Relaxed structures from a DFT study of Ta(NMe2)5 adsorbed on Ru(0001), with a full layer of H in fcc hollows

They can include metastable forms and reference structures, such as a clean host or a free molecule. Learned potentials proposed many of the starting structures, and made any amorphous part.

A slab (C10H46N5Ru64Ta), relaxed in rev-vdW-DF2 with the first 32 atoms held:
126
Lattice="10.8452 0 0 -5.4226 9.3922 0 0 0 31.1643" pbc="T T F"
Ru 0 1.565 5.027
Ru 2.711 1.565 5.027
Ru 5.423 1.565 5.027
Ru 8.134 1.565 5.027
Ru -1.356 3.914 5.027
Ru 1.356 3.914 5.027
Ru 4.066 3.914 5.027
Ru 6.779 3.914 5.027
Ru -2.711 6.262 5.027
Ru 0 6.262 5.027
Ru 2.711 6.262 5.027
Ru 5.423 6.262 5.027
Ru -4.066 8.609 5.027
Ru -1.356 8.609 5.027
Ru 1.356 8.609 5.027
Ru 4.066 8.609 5.027
Ru 1.356 0.783 7.164
Ru 4.066 0.783 7.164
Ru 6.779 0.783 7.164
Ru 9.49 0.783 7.164
Ru 0 3.131 7.164
Ru 2.711 3.131 7.164
Ru 5.423 3.131 7.164
Ru 8.134 3.131 7.164
Ru -1.356 5.479 7.164
Ru 1.356 5.479 7.164
Ru 4.066 5.479 7.164
Ru 6.779 5.479 7.164
Ru -2.711 7.827 7.164
Ru 0 7.827 7.164
Ru 2.711 7.827 7.164
Ru 5.423 7.827 7.164
Ru 0.004 1.564 9.284
Ru 2.717 1.563 9.284
Ru 5.427 1.564 9.279
Ru 8.139 1.564 9.282
Ru -1.351 3.91 9.285
Ru 1.362 3.912 9.285
Ru 4.072 3.909 9.282
Ru 6.784 3.91 9.282
Ru -2.708 6.259 9.28
Ru 0.002 6.258 9.276
Ru 2.718 6.259 9.272
Ru 5.429 6.258 9.277
Ru -4.062 8.605 9.285
Ru -1.35 8.606 9.287
Ru 1.36 8.608 9.278
Ru 4.07 8.604 9.283
Ru 1.366 0.784 11.395
Ru 4.071 0.776 11.399
Ru 6.785 0.762 11.403
Ru 9.495 0.781 11.39
Ru 0.011 3.126 11.402
Ru 2.714 3.122 11.399
Ru 5.431 3.123 11.397
Ru 8.14 3.126 11.403
Ru -1.332 5.484 11.402
Ru 1.361 5.494 11.361
Ru 4.058 5.483 11.394
Ru 6.786 5.474 11.398
Ru -2.699 7.825 11.399
Ru 0.023 7.812 11.371
Ru 2.699 7.812 11.367
Ru 5.428 7.821 11.403
H -1.352 2.349 12.446
H 4.082 2.342 12.445
H 6.787 2.34 12.448
H -2.7 4.692 12.44
H 0.014 4.714 12.446
H 2.72 4.708 12.43
H 5.423 4.693 12.423
H -1.325 7.032 12.45
H 6.779 7.041 12.448
H -5.413 9.374 12.425
H -2.691 9.384 12.446
H 0.027 9.372 12.445
H 2.697 9.368 12.441
H 1.368 2.346 12.46
H 4.06 7.028 12.451
H 1.362 7.293 13.914
H 4.902 8.058 14.149
H 4.225 3.898 14.327
H 1.389 0.045 14.422
H 6.481 5.202 14.398
H 2.181 5.829 14.471
H -0.563 1.089 14.571
H 8.754 0.221 14.818
C 1.564 6.673 14.811
H -3.736 7.793 15.006
N 5.069 8.42 15.111
C 9.777 0.331 15.191
H 0.595 6.285 15.179
C -4.32 8.701 15.191
C 4.143 4.1 15.408
H 1.159 9.225 15.447
C 6.277 5.221 15.485
H 3.078 4.164 15.668
N 4.848 5.335 15.76
N 2.248 7.459 15.834
H 6.67 4.283 15.921
H 6.84 6.055 15.924
H 4.587 3.244 15.952
H 9.766 0.67 16.239
H -4.087 9.111 16.182
C 1.433 8.574 16.297
Ta 3.953 6.869 16.598
H 0.493 8.211 16.755
H 1.971 9.186 17.037
H 0.933 6.059 17.406
H -3.965 7.247 17.637
H 1.293 4.369 17.838
N 2.946 5.698 17.918
C 1.531 5.428 18.071
N 4.896 7.843 18.068
C 6.304 7.773 18.41
H -4.096 8.78 18.532
H 3.543 3.797 18.655
H 4.796 5.063 18.73
C 3.718 4.877 18.839
H 3.042 8.44 18.893
H 1.197 5.607 19.114
C 4.116 8.464 19.126
H 9.832 0.129 19.273
H 6.448 7.231 19.367
H 3.439 5.078 19.893
H 4.258 7.935 20.09

A slab (C10H46N5Ru64Ta), relaxed in vdW-DF2 with the first 32 atoms held:
126
Lattice="11.1785 0 0 -5.5893 9.6809 0 0 0 32.1222" pbc="T T F"
Ru 0 1.613 5.181
Ru 2.795 1.613 5.181
Ru 5.589 1.613 5.181
Ru 8.384 1.613 5.181
Ru -1.398 4.034 5.181
Ru 1.398 4.034 5.181
Ru 4.191 4.034 5.181
Ru 6.987 4.034 5.181
Ru -2.795 6.455 5.181
Ru 0 6.455 5.181
Ru 2.795 6.455 5.181
Ru 5.589 6.455 5.181
Ru -4.191 8.874 5.181
Ru -1.398 8.874 5.181
Ru 1.398 8.874 5.181
Ru 4.191 8.874 5.181
Ru 1.398 0.807 7.384
Ru 4.191 0.807 7.384
Ru 6.987 0.807 7.384
Ru 9.782 0.807 7.384
Ru 0 3.227 7.384
Ru 2.795 3.227 7.384
Ru 5.589 3.227 7.384
Ru 8.384 3.227 7.384
Ru -1.398 5.647 7.384
Ru 1.398 5.647 7.384
Ru 4.191 5.647 7.384
Ru 6.987 5.647 7.384
Ru -2.795 8.068 7.384
Ru 0 8.068 7.384
Ru 2.795 8.068 7.384
Ru 5.589 8.068 7.384
Ru 0.004 1.613 9.57
Ru 2.802 1.611 9.569
Ru 5.594 1.612 9.565
Ru 8.39 1.612 9.567
Ru -1.391 4.03 9.57
Ru 1.404 4.031 9.572
Ru 4.198 4.029 9.568
Ru 6.993 4.03 9.569
Ru 0.003 6.45 9.56
Ru 5.597 6.45 9.561
Ru -2.79 6.451 9.565
Ru 2.802 6.451 9.555
Ru -4.186 8.87 9.569
Ru -1.391 8.87 9.575
Ru 1.403 8.873 9.563
Ru 4.196 8.868 9.569
Ru 1.408 0.809 11.744
Ru 9.786 0.809 11.741
Ru 5.598 3.219 11.748
Ru 6.994 5.644 11.748
Ru 1.402 5.673 11.708
Ru 4.18 5.655 11.744
Ru 0.033 8.046 11.72
Ru 2.774 8.049 11.714
Ru -2.784 8.065 11.75
Ru 4.194 0.803 11.752
Ru 6.994 0.784 11.756
Ru 0.009 3.22 11.756
Ru 2.799 3.216 11.751
Ru 8.392 3.22 11.756
Ru -1.371 5.654 11.755
Ru 5.597 8.06 11.752
H -1.394 2.419 12.788
H 1.407 2.42 12.793
H 4.207 2.419 12.783
H 6.993 2.414 12.779
H -2.787 4.838 12.769
H 5.588 4.839 12.753
H 0.016 4.861 12.777
H 2.8 4.855 12.761
H -1.365 7.253 12.779
H 4.186 7.256 12.783
H 6.986 7.255 12.786
H -2.78 9.673 12.78
H 0.024 9.657 12.773
H 2.781 9.654 12.775
H 5.595 9.661 12.756
H 1.533 7.523 14.475
H 5.133 8.159 14.66
H 4.512 3.927 14.781
H 6.722 5.267 14.853
H 2.315 6.009 14.915
H -4.109 9.518 14.872
H -0.507 0.915 15.045
H 9.159 0.051 15.32
C 1.727 6.838 15.308
H -3.823 7.893 15.489
N 5.312 8.53 15.605
C 10.179 0.172 15.675
H 0.763 6.455 15.668
C -4.386 8.808 15.654
C 4.363 4.142 15.841
C 6.533 5.259 15.931
H 3.293 4.239 16.023
H 1.403 9.366 16.143
N 5.085 5.385 16.221
H 6.91 4.313 16.34
H 4.743 3.295 16.426
H 7.099 6.071 16.387
N 2.455 7.542 16.39
H -4.138 9.235 16.625
H 10.179 0.519 16.712
C 1.661 8.659 16.939
Ta 4.182 6.902 17.143
H 0.724 8.289 17.378
H 2.218 9.198 17.709
H 1.157 6.001 17.936
H -4.033 7.365 18.101
H 1.556 4.318 18.312
N 3.181 5.687 18.474
C 1.752 5.366 18.587
N 5.154 7.878 18.635
C 6.601 7.863 18.902
H -4.176 8.88 19.004
H 3.827 3.779 19.179
H 5.025 5.074 19.338
C 3.96 4.847 19.404
H 1.399 5.5 19.621
H 3.337 8.427 19.589
H 6.812 7.325 19.838
C 4.412 8.462 19.767
H 4.699 9.51 19.923
H 3.641 5.007 20.445
H 4.615 7.912 20.698
